Relaxed crystal structures

WOI2 (P42/mmc), relaxed in r2SCAN+rVV10:
{"group": "P4_2/mmc", "cell": {"a": 3.821, "c": 14.248}, "sites": [["W", "2a", 0, 0, 0], ["O", "2c", 0, 0.5, 0], ["I", "4i", 0, 0.5, 0.3592]]}

WOI2 (C2/m), relaxed in r2SCAN+rVV10:
{"group": "C2/m", "cell": {"a": 15.259, "b": 3.819, "c": 7.226, "beta": 105.28}, "sites": [["W", "4i", -0.0005, 0, 0.1956], ["O", "4i", -0.0005, 0.5, 0.2029], ["I", "4i", 0.1574, 0, 0.0897], ["I", "4i", 0.1239, 0, 0.5681]]}

WOI2 (Pmmn), relaxed in r2SCAN+rVV10:
{"group": "Pmmn", "origin": 2, "cell": {"a": 3.767, "b": 12.423, "c": 14.57}, "sites": [["W", "2a", 0.25, 0.25, 0.8834], ["W", "4e", 0.25, 0.3618, 0.7187], ["O", "2b", 0.75, 0.25, 0.8846], ["O", "4e", 0.75, 0.3626, 0.7183], ["I", "2a", 0.25, 0.25, 0.077], ["I", "4e", 0.25, 0.5603, 0.6275], ["I", "2a", 0.25, 0.25, 0.556], ["I", "4e", 0.25, 0.4714, 0.8822]]}

WOI2 (R-3), relaxed in r2SCAN+rVV10:
{"group": "R-3", "cell": {"a": 13.606, "c": 12.714}, "sites": [["W", "18f", 0.0951, 0.1415, 0.0824], ["O", "18f", 0.2257, 0.1799, -0.0004], ["I", "18f", 0.2389, 0.3575, 0.1774], ["I", "18f", 0.184, 0.0601, 0.2357]]}

WOI2 (Cmce), relaxed in r2SCAN+rVV10:
{"group": "Cmce", "cell": {"a": 11.778, "b": 13.15, "c": 19.248}, "sites": [["W", "8f", 0, -0.1151, 0.0815], ["W", "16g", 0.1111, -0.1235, 0.2], ["O", "8f", 0, -0.2113, 0.2397], ["O", "16g", 0.1196, -0.1992, 0.1153], ["I", "8f", 0, 0.0516, 0.1673], ["I", "8d", 0.1627, 0, 0], ["I", "8f", 0, -0.2566, -0.0265], ["I", "16g", 0.3321, -0.0386, 0.1664], ["I", "8e", 0.25, -0.2829, 0.25]]}

WOI2 (C2/m), relaxed in r2SCAN+rVV10:
{"group": "C2/m", "cell": {"a": 17.388, "b": 3.772, "c": 14.671, "beta": 113.66}, "sites": [["W", "4i", 0.0621, 0, -0.028], ["W", "4i", 0.0994, 0, 0.175], ["O", "4i", 0.069, 0.5, -0.0303], ["O", "4i", 0.1003, 0.5, 0.176], ["I", "4i", 0.2321, 0, 0.117], ["I", "4i", -0.0332, 0, 0.2335], ["I", "4i", 0.2083, 0, 0.3761], ["I", "4i", 0.4127, 0, 0.4572]]}

W2O2I3 (C2/m), no spin, relaxed in r2SCAN+rVV10:
{"group": "C2/m", "cell": {"a": 17.178, "b": 3.769, "c": 13.195, "beta": 120.17}, "sites": [["W", "4i", 0.0848, 0, 0.0319], ["W", "4i", -0.0414, 0, -0.2091], ["O", "4i", 0.093, 0.5, 0.0341], ["O", "4i", -0.0408, 0.5, -0.2085], ["I", "4i", 0.1394, 0, -0.1399], ["I", "4i", -0.2203, 0, -0.2719], ["I", "4i", -0.0884, 0, -0.4431]]}

WOI2 (Pm), relaxed in r2SCAN+rVV10:
{"group": "Pm", "cell": {"a": 7.563, "b": 18.204, "c": 11.915, "beta": 108.23}, "sites": [["W", "1a", 0, 0, 0], ["W", "1a", 0.147, 0, 0.3328], ["W", "1a", 0.312, 0, 0.6658], ["W", "1a", 0.4996, 0, 0.9991], ["W", "1a", 0.6469, 0, 0.3327], ["W", "1a", 0.8125, 0, 0.6667], ["W", "1b", 0.3314, 0.5, 0.227], ["W", "1b", 0.8137, 0.5, 0.105], ["W", "2c", 0.0592, 0.4267, 0.2753], ["W", "2c", 0.086, 0.4267, 0.0566], ["O", "1a", 0.0602, 0, 0.1662], ["O", "1a", 0.0645, 0, 0.6587], ["O", "1a", 0.2452, 0, 0.0075], ["O", "1a", 0.2489, 0, 0.4996], ["O", "1a", 0.393, 0, 0.8332], ["O", "1a", 0.4008, 0, 0.3253], ["O", "1a", 0.572, 0, 0.674], ["O", "1a", 0.5836, 0, 0.1662], ["O", "1a", 0.726, 0, 0.4995], ["O", "1a", 0.7368, 0, 0.9916], ["O", "1a", 0.9077, 0, 0.3406], ["O", "1a", 0.9159, 0, 0.833], ["I", "1b", 0.3313, 0.5, 0.461], ["I", "1b", 0.3882, 0.5, 0.001], ["I", "1b", 0.757, 0.5, 0.331], ["I", "1b", 0.8139, 0.5, 0.8709], ["I", "2c", 0.03, 0.3265, 0.4452], ["I", "2c", 0.1152, 0.3264, 0.8868], ["I", "2c", 0.1599, 0.1476, 0.3321], ["I", "2c", 0.3187, 0.1485, 0.6657], ["I", "2c", 0.3492, 0.3454, 0.2344], ["I", "2c", 0.4846, 0.1486, 0.9992], ["I", "2c", 0.6612, 0.1486, 0.3337], ["I", "2c", 0.7959, 0.3454, 0.0976], ["I", "2c", 0.8207, 0.1485, 0.6671], ["I", "2c", 0.9858, 0.1476, 0.0003]]}

WOI2 (C2/m), relaxed in r2SCAN+rVV10:
{"group": "C2/m", "cell": {"a": 5.226, "b": 14.785, "c": 5.198, "beta": 92.64}, "sites": [["W", "4i", 0.2053, 0, 0.7052], ["O", "2a", 0, 0, 0], ["O", "2d", 0, 0.5, 0.5], ["I", "4g", 0, 0.3697, 0], ["I", "4h", 0, 0.1528, 0.5]]}

WOI2 (Pm), relaxed in r2SCAN+rVV10:
{"group": "Pm", "cell": {"a": 5.867, "b": 5.716, "c": 7.339, "beta": 112.89}, "sites": [["W", "2c", 0, 0.2324, 0], ["O", "1a", 0.253, 0, 0.0442], ["O", "1b", 0.816, 0.5, 0.0289], ["I", "1a", 0.6095, 0, 0.7152], ["I", "1a", 0.8975, 0, 0.2929], ["I", "1b", 0.1026, 0.5, 0.7175], ["I", "1b", 0.3879, 0.5, 0.2804]]}

WOI2 (P-1), relaxed in r2SCAN+rVV10:
{"group": "P-1", "cell": {"a": 7.546, "b": 11.957, "c": 18.586, "alpha": 78.82, "beta": 90.15, "gamma": 108.67}, "sites": [["W", "2i", 0.1983, -0.061, 0.0003], ["W", "2i", 0.1111, 0.0855, 0.073], ["W", "2i", 0.1347, 0.1332, -0.0737], ["I", "2i", 0.2942, 0.2225, 0.1729], ["I", "2i", 0.3499, 0.3356, -0.1747], ["I", "2i", 0.481, 0.1653, -0.0005], ["I", "2i", 0.0364, 0.2952, -0.001], ["I", "2i", 0.1838, -0.1189, 0.1551], ["I", "2i", 0.2336, -0.0181, -0.1544], ["W", "1b", 0, 0, 0.5], ["W", "1f", 0.5, 0, 0.5], ["W", "2i", 0.1596, 0.3341, 0.4971], ["W", "2i", 0.6596, 0.3338, 0.4989], ["I", "2i", -0.0208, -0.0455, 0.6479], ["I", "2i", 0.4772, -0.0517, 0.6489], ["I", "2i", 0.1378, 0.2847, 0.6451], ["I", "2i", 0.6359, 0.283, 0.6482], ["I", "2i", 0.1878, 0.3827, 0.3486], ["I", "2i", 0.6878, 0.3856, 0.3507], ["O", "2i", 0.2533, 0.006, 0.4999], ["O", "2i", 0.0735, 0.1674, 0.4978], ["O", "2i", 0.5914, 0.1668, 0.4997], ["O", "2i", 0.4102, 0.3279, 0.4981], ["O", "2i", 0.9162, 0.3402, 0.4978], ["O", "2i", 0.2593, 0.5005, 0.4985]]}

WOI2 (C2/m), relaxed in r2SCAN+rVV10:
{"group": "C2/m", "cell": {"a": 21.032, "b": 3.766, "c": 17.756, "beta": 103.01}, "sites": [["W", "4i", -0.1604, 0, -0.1501], ["W", "4i", -0.1579, 0, -0.3055], ["W", "4i", -0.2761, 0, -0.2609], ["O", "4i", -0.16, 0.5, -0.1492], ["O", "4i", -0.1578, 0.5, -0.3064], ["O", "4i", -0.2768, 0.5, -0.2609], ["I", "4i", -0.0951, 0, 0.0061], ["I", "4i", -0.0867, 0, -0.4219], ["I", "4i", -0.413, 0, -0.302], ["I", "4i", -0.0431, 0, -0.1947], ["I", "4i", -0.2744, 0, -0.4145], ["I", "4i", -0.2781, 0, -0.1066]]}

WOI2 (R-3), relaxed in r2SCAN+rVV10:
{"group": "R-3", "cell": {"a": 15.788, "c": 9.581}, "sites": [["W", "18f", 0.0869, 0.1079, 0.1292], ["O", "18f", 0.1136, 0.0222, 0.2356], ["I", "18f", 0.1944, 0.2385, 0.3489], ["I", "18f", 0.2688, 0.1795, -0.0017]]}

W3O3I5 (P21/c), no spin, relaxed in r2SCAN+rVV10:
{"group": "P2_1/c", "cell": {"a": 9.469, "b": 13.425, "c": 11.891, "beta": 125.47}, "sites": [["W", "4e", -0.0305, 0.0669, 0.1329], ["W", "4e", -0.0049, -0.1359, 0.0621], ["W", "4e", -0.2561, 0.0018, -0.1591], ["O", "4e", -0.0222, 0.1953, 0.0697], ["O", "4e", -0.2341, 0.1326, -0.2092], ["O", "4e", -0.2094, -0.0638, -0.2761], ["I", "4e", -0.5984, 0.0132, -0.3916], ["I", "4e", -0.0765, -0.0979, 0.2546], ["I", "4e", -0.3869, 0.0988, -0.028], ["I", "4e", -0.3578, -0.1847, -0.1213], ["I", "4e", -0.0456, 0.1583, 0.3525]]}

WOI2 (P-1), relaxed in HSE06+D3:
{"group": "P-1", "cell": {"a": 7.489, "b": 11.858, "c": 18.075, "alpha": 78.46, "beta": 90.09, "gamma": 108.75}, "sites": [["W", "2i", 0.2003, -0.0611, 0.0005], ["W", "2i", 0.1113, 0.086, 0.0744], ["W", "2i", 0.1359, 0.1346, -0.0757], ["I", "2i", 0.3002, 0.228, 0.1728], ["I", "2i", 0.3572, 0.341, -0.1761], ["I", "2i", 0.4816, 0.1656, -0.0009], ["I", "2i", 0.0348, 0.2954, -0.0019], ["I", "2i", 0.1829, -0.1186, 0.1584], ["I", "2i", 0.2347, -0.0163, -0.1572], ["W", "1b", 0, 0, 0.5], ["W", "1f", 0.5, 0, 0.5], ["W", "2i", 0.1769, 0.3347, 0.4961], ["W", "2i", 0.6765, 0.3338, 0.4987], ["I", "2i", -0.0206, -0.0452, 0.651], ["I", "2i", 0.4762, -0.054, 0.6523], ["I", "2i", 0.1394, 0.283, 0.6473], ["I", "2i", 0.6369, 0.2804, 0.6513], ["I", "2i", 0.1916, 0.3847, 0.3445], ["I", "2i", 0.6936, 0.388, 0.3472], ["O", "2i", 0.2458, -0.0089, 0.4999], ["O", "2i", 0.0977, 0.1678, 0.4969], ["O", "2i", 0.5706, 0.1668, 0.4997], ["O", "2i", 0.4244, 0.3432, 0.4973], ["O", "2i", 0.915, 0.3254, 0.4974], ["O", "2i", 0.237, 0.5007, 0.4979]]}

WOI2 (Pmmn), relaxed in HSE06+D3:
{"group": "Pmmn", "origin": 2, "cell": {"a": 3.744, "b": 12.151, "c": 14.104}, "sites": [["W", "2a", 0.25, 0.25, 0.8903], ["W", "4e", 0.25, 0.3642, 0.7197], ["O", "2b", 0.75, 0.25, 0.8913], ["O", "4e", 0.75, 0.3645, 0.7197], ["I", "2a", 0.25, 0.25, 0.0882], ["I", "4e", 0.25, 0.5653, 0.6278], ["I", "2a", 0.25, 0.25, 0.554], ["I", "4e", 0.25, 0.4739, 0.8867]]}

WOI2 (P-1), relaxed in r2SCAN+rVV10:
{"group": "P-1", "cell": {"a": 9.458, "b": 9.646, "c": 16.904, "alpha": 85.27, "beta": 87.35, "gamma": 64.74}, "sites": [["W", "2i", 0.0615, 0.138, 0.0431], ["W", "2i", 0.1197, 0.8426, 0.0777], ["W", "2i", 0.1731, 0.9416, 0.9307], ["W", "2i", 0.2026, 0.5759, 0.5405], ["W", "2i", 0.2229, 0.1915, 0.4847], ["W", "2i", 0.4197, 0.7704, 0.4578], ["O", "2i", -0.0017, 0.7248, 0.5352], ["O", "2i", 0.1661, 0.4288, 0.5024], ["O", "2i", 0.2661, 0.6894, 0.4599], ["O", "2i", 0.2772, 0.9915, 0.4686], ["O", "2i", 0.4192, 0.1701, 0.5135], ["O", "2i", 0.4223, 0.4213, 0.546], ["I", "2i", 0.0092, 0.0469, 0.1995], ["I", "2i", 0.1243, 0.2473, 0.892], ["I", "2i", 0.1451, 0.1604, 0.6385], ["I", "2i", 0.1535, 0.3415, 0.1074], ["I", "2i", 0.1605, 0.5118, 0.6952], ["I", "2i", 0.2486, 0.6279, 0.9613], ["I", "2i", 0.2593, 0.2613, 0.3314], ["I", "2i", 0.3, 0.6106, 0.1928], ["I", "2i", 0.3582, 0.7413, 0.6214], ["I", "2i", 0.3756, 0.9146, 0.0549], ["I", "2i", 0.4274, 0.8337, 0.3051], ["I", "2i", 0.4247, 0.8674, 0.824]]}
